Relaxed surfaces of NiFeP (P-62m)

Miller indices refer to the conventional cell with roughly a = 5.8 Å, c = 3.4 Å. A slab's termination, or an adsorbate's site, needn't be the most stable one. Unless it was free, the lattice is the bulk crystal's, which may come from another functional.

A (11-21) slab (24 Fe, 24 Ni and 24 P atoms), relaxed in r2SCAN with the first 36 atoms held:
72
Lattice="9.0553 0 0 0 10.0253 0 0 0 21.9742" pbc="T T F"
P 7.654 0 5.758
P 3.126 5.013 5.758
Ni 0.796 0 6.01
Ni 5.324 5.013 6.01
Fe 3.521 0 6.336
Fe 8.049 5.013 6.336
Ni 5.908 1.256 6.427
Ni 1.381 3.756 6.427
Ni 1.381 6.269 6.427
Ni 5.908 8.769 6.427
P 1.91 1.696 6.776
Fe 8.483 2.034 6.78
Fe 3.955 2.979 6.78
P 6.438 3.317 6.776
P 6.438 6.709 6.776
Fe 3.955 7.047 6.78
Fe 8.483 7.991 6.78
P 1.91 8.329 6.776
P 5.064 0 8.051
Ni 7.357 0 8.085
P 0.536 5.013 8.051
Ni 2.829 5.013 8.085
Fe 0.906 0 8.49
Fe 5.434 5.013 8.49
Ni 3.283 1.288 8.624
Ni 7.81 3.725 8.624
Ni 7.81 6.3 8.624
Ni 3.283 8.738 8.624
Fe 5.836 2.037 8.969
Fe 1.309 2.976 8.969
Fe 1.309 7.05 8.969
Fe 5.836 7.988 8.969
P 8.289 1.657 9.193
P 3.761 3.356 9.193
P 3.761 6.67 9.193
P 8.289 8.368 9.193
P 2.437 0 10.311
Ni 4.748 0 10.27
Ni 0.22 5.013 10.27
P 6.964 5.013 10.311
Fe 7.354 0 10.709
Fe 2.826 5.013 10.709
Ni 0.648 1.266 10.832
Ni 5.176 3.746 10.832
Ni 5.176 6.279 10.832
Ni 0.648 8.759 10.832
Fe 3.21 1.986 11.201
Fe 7.738 3.027 11.201
Fe 7.738 6.999 11.201
Fe 3.21 8.039 11.201
P 5.659 1.652 11.403
P 1.131 3.361 11.403
P 1.131 6.664 11.403
P 5.659 8.374 11.403
Ni 2.004 0 12.666
P 8.827 0 12.651
P 4.299 5.013 12.651
Ni 6.531 5.013 12.666
Fe 4.605 0 12.893
Fe 0.077 5.013 12.893
Ni 7.063 1.262 13.007
Ni 2.536 3.75 13.007
Ni 2.536 6.275 13.007
Ni 7.063 8.763 13.007
Fe 0.547 2.163 13.279
Fe 5.075 2.849 13.279
Fe 5.075 7.176 13.279
Fe 0.547 7.862 13.279
P 3.038 1.726 13.649
P 7.566 3.286 13.649
P 7.566 6.739 13.649
P 3.038 8.299 13.649

A (11-21) slab with F added as an adsorbate (1 F, 24 Fe, 24 Ni and 24 P atoms, net moment 0.5 μB), relaxed in r2SCAN with the first 36 atoms held:
73
Lattice="9.0553 0 0 0 10.0253 0 0 0 21.9742" pbc="T T F"
P 3.024 1.727 5.815
P 7.552 3.285 5.815
P 7.552 6.74 5.815
P 3.024 8.298 5.815
Fe 0.536 2.157 6.176
Fe 5.063 2.856 6.176
Fe 5.063 7.169 6.176
Fe 0.536 7.869 6.176
Ni 7.047 1.259 6.443
Ni 2.52 3.753 6.443
Ni 2.52 6.272 6.443
Ni 7.047 8.766 6.443
Fe 4.6 0 6.54
Fe 0.073 5.013 6.54
Ni 2.009 0 6.828
P 8.815 0 6.814
P 4.288 5.013 6.814
Ni 6.537 5.013 6.828
P 5.638 1.657 8.051
P 1.111 3.356 8.051
P 1.111 6.67 8.051
P 5.638 8.368 8.051
Fe 3.186 2.037 8.275
Fe 7.713 2.976 8.275
Fe 7.713 7.05 8.275
Fe 3.186 7.988 8.275
Ni 0.632 1.288 8.619
Ni 5.16 3.725 8.619
Ni 5.16 6.3 8.619
Ni 0.632 8.738 8.619
Fe 7.311 0 8.754
Fe 2.783 5.013 8.754
P 2.413 0 9.193
Ni 4.706 0 9.158
Ni 0.178 5.013 9.158
P 6.941 5.013 9.193
P 8.279 1.67 10.276
P 3.74 3.346 10.25
P 3.753 6.68 10.267
P 8.277 8.352 10.262
Fe 5.796 2.05 10.479
Fe 1.262 2.963 10.514
Fe 1.275 7.062 10.476
Fe 5.798 7.976 10.495
Ni 3.219 1.297 10.846
Ni 3.217 8.735 10.848
Ni 7.762 3.723 10.885
Fe 5.406 5.007 10.947
Ni 7.734 6.305 10.877
Fe 0.887 10.017 10.963
Ni 2.822 5.008 11.348
Ni 7.359 10.023 11.346
P 5.041 -0.001 11.438
P 0.509 5.026 11.455
P 6.324 3.319 12.605
P 1.907 1.696 12.681
Fe 3.936 2.983 12.676
Fe 3.969 7.074 12.675
Fe 8.494 8.007 12.68
P 1.91 8.356 12.691
Fe 8.445 2.043 12.753
P 6.443 6.729 12.75
Ni 5.897 1.259 13.023
Ni 1.416 6.303 13.001
Ni 5.907 8.784 13.042
Fe 3.509 0.008 13.14
Ni 1.46 3.78 13.085
Fe 7.997 5.025 13.191
Ni 5.3 5.026 13.438
Ni 0.786 0.01 13.455
P 7.642 0.011 13.708
P 3.147 5.066 13.7
F 8.801 3.581 14.312

A (11-21) slab with F added as an adsorbate (1 F, 24 Fe, 24 Ni and 24 P atoms, net moment 0.6 μB), relaxed in r2SCAN with the first 36 atoms held:
73
Lattice="9.0553 0 0 0 10.0253 0 0 0 21.9742" pbc="T T F"
P 3.024 1.727 5.815
P 7.552 3.285 5.815
P 7.552 6.74 5.815
P 3.024 8.298 5.815
Fe 0.536 2.157 6.176
Fe 5.063 2.856 6.176
Fe 5.063 7.169 6.176
Fe 0.536 7.869 6.176
Ni 7.047 1.259 6.443
Ni 2.52 3.753 6.443
Ni 2.52 6.272 6.443
Ni 7.047 8.766 6.443
Fe 4.6 0 6.54
Fe 0.073 5.013 6.54
Ni 2.009 0 6.828
P 8.815 0 6.814
P 4.288 5.013 6.814
Ni 6.537 5.013 6.828
P 5.638 1.657 8.051
P 1.111 3.356 8.051
P 1.111 6.67 8.051
P 5.638 8.368 8.051
Fe 3.186 2.037 8.275
Fe 7.713 2.976 8.275
Fe 7.713 7.05 8.275
Fe 3.186 7.988 8.275
Ni 0.632 1.288 8.619
Ni 5.16 3.725 8.619
Ni 5.16 6.3 8.619
Ni 0.632 8.738 8.619
Fe 7.311 0 8.754
Fe 2.783 5.013 8.754
P 2.413 0 9.193
Ni 4.706 0 9.158
Ni 0.178 5.013 9.158
P 6.941 5.013 9.193
P 8.272 1.676 10.26
P 3.75 3.339 10.261
P 3.749 6.686 10.261
P 8.272 8.349 10.26
Fe 5.801 2.053 10.497
Fe 1.27 2.963 10.484
Fe 1.27 7.062 10.483
Fe 5.8 7.973 10.497
Ni 3.21 1.29 10.854
Ni 7.758 3.737 10.903
Ni 7.758 6.289 10.902
Ni 3.21 8.735 10.854
Fe 0.877 0 10.966
Fe 5.422 5.012 10.951
Ni 7.346 0 11.34
Ni 2.847 5.012 11.341
P 5.029 0 11.445
P 0.519 5.013 11.433
P 1.877 1.685 12.694
Fe 8.458 2.01 12.671
Fe 3.923 2.957 12.689
P 6.392 3.314 12.684
P 6.39 6.712 12.683
Fe 3.922 7.068 12.689
Fe 8.457 8.014 12.672
P 1.876 8.34 12.694
Ni 5.882 1.255 13.043
Ni 1.384 3.747 13.001
Ni 1.384 6.278 13.001
Ni 5.881 8.771 13.043
Fe 3.489 0 13.142
Fe 8.032 5.016 13.338
Ni 5.245 5.013 13.416
Ni 0.767 0 13.467
P 7.625 0 13.689
P 3.084 5.012 13.696
F 8.134 5.01 15.116

A (11-21) slab (24 Fe, 24 Ni and 24 P atoms), relaxed in r2SCAN with the first 36 atoms held:
72
Lattice="9.0553 0 0 0 10.0253 0 0 0 21.9742" pbc="T T F"
P 3.024 1.727 5.815
P 7.552 3.285 5.815
P 7.552 6.74 5.815
P 3.024 8.298 5.815
Fe 0.536 2.157 6.176
Fe 5.063 2.856 6.176
Fe 5.063 7.169 6.176
Fe 0.536 7.869 6.176
Ni 7.047 1.259 6.443
Ni 2.52 3.753 6.443
Ni 2.52 6.272 6.443
Ni 7.047 8.766 6.443
Fe 4.6 0 6.54
Fe 0.073 5.013 6.54
Ni 2.009 0 6.828
P 8.815 0 6.814
P 4.288 5.013 6.814
Ni 6.537 5.013 6.828
P 5.638 1.657 8.051
P 1.111 3.356 8.051
P 1.111 6.67 8.051
P 5.638 8.368 8.051
Fe 3.186 2.037 8.275
Fe 7.713 2.976 8.275
Fe 7.713 7.05 8.275
Fe 3.186 7.988 8.275
Ni 0.632 1.288 8.619
Ni 5.16 3.725 8.619
Ni 5.16 6.3 8.619
Ni 0.632 8.738 8.619
Fe 7.311 0 8.754
Fe 2.783 5.013 8.754
P 2.413 0 9.193
Ni 4.706 0 9.158
Ni 0.178 5.013 9.158
P 6.941 5.013 9.193
P 8.279 1.67 10.265
P 3.752 3.345 10.263
P 3.753 6.682 10.265
P 8.28 8.356 10.264
Fe 5.798 2.047 10.49
Fe 1.267 2.965 10.496
Fe 1.269 7.057 10.489
Fe 5.796 7.98 10.491
Ni 3.212 1.297 10.858
Ni 7.745 3.72 10.861
Ni 7.738 6.308 10.858
Ni 3.211 8.733 10.858
Fe 0.886 -0.001 10.963
Fe 5.414 5.008 10.963
Ni 7.358 0.001 11.346
Ni 2.827 5.014 11.343
P 5.036 0.002 11.446
P 0.506 5.014 11.45
P 1.887 1.702 12.704
Fe 8.467 2.039 12.685
Fe 3.941 2.979 12.682
P 6.414 3.317 12.702
P 6.415 6.714 12.705
Fe 3.943 7.053 12.682
Fe 8.47 7.991 12.684
P 1.891 8.33 12.705
Ni 5.903 1.257 13.039
Ni 1.379 3.76 13.042
Ni 1.376 6.271 13.039
Ni 5.905 8.774 13.039
Fe 3.496 0.003 13.139
Fe 8.02 5.017 13.142
Ni 0.78 0.003 13.454
Ni 5.308 5.015 13.456
P 7.645 0.003 13.688
P 3.119 5.018 13.687
